Relaxed point defects in HfTa2Co9 (R-3m)

Each is one defect in a periodic cell, named by the atoms that it adds and removes. Nearby atoms may have rearranged, and its site needn't be the most stable one. Unless it was free, the lattice is the bulk crystal's, which may come from another functional.

One interstitial H atom (Co36HHf4Ta8, net moment 25.6 μB), relaxed in r2SCAN with the lattice free:
49
Lattice="-5.1282 3.0733 -6.2669 2.5688 -10.5851 12.6112 -0.1068 24.0747 -12.6885" pbc="T T T"
Co -3.917 17.363 -12.635
Hf -2.652 19.617 -12.638
Co -1.317 18.747 -10.562
Co -3.856 14.263 -10.515
Ta -2.694 16.545 -10.453
Ta -0.143 21.034 -10.471
Co -1.312 17.343 -8.482
Co -0.079 19.477 -8.489
Co -3.809 12.887 -8.41
Co -2.598 14.99 -8.437
H -0.091 18.048 -7.281
Co -0.105 16.518 -6.368
Co -3.885 5.312 -6.29
Co -3.897 9.817 -6.308
Co -1.324 9.797 -6.323
Co -2.628 12.055 -6.323
Co -1.364 14.292 -6.349
Co 1.089 15.713 -4.276
Co -3.794 2.232 -4.182
Co -1.237 6.718 -4.204
Co -2.658 9.125 -4.218
Co -1.443 11.234 -4.236
Co -0.123 13.607 -4.248
Ta -2.605 4.529 -4.113
Ta -0.091 8.999 -4.127
Ta -2.573 7.548 -2.225
Ta -0.04 12.043 -2.222
Co 1.135 14.333 -2.17
Co -3.753 0.846 -2.066
Co -2.546 2.956 -2.097
Co -1.212 5.333 -2.105
Co -0.004 7.443 -2.121
Co -1.408 9.832 -2.144
Co -2.566 0.034 0.028
Hf -0.01 -0.007 0.001
Co -1.314 2.261 -0.005
Hf -2.606 4.528 -0.001
Co -0.029 4.492 -0.024
Co 1.209 11.248 -0.049
Co -3.812 -2.202 0.053
Co -2.585 -2.894 2.14
Co -1.38 -0.798 2.119
Co -0.06 1.574 2.085
Co 1.143 3.675 2.068
Ta -2.533 -4.465 4.119
Ta 0.025 0.013 4.093
Co -1.34 -2.187 4.223
Co 1.19 2.293 4.17
Hf -0.004 -3.051 6.317
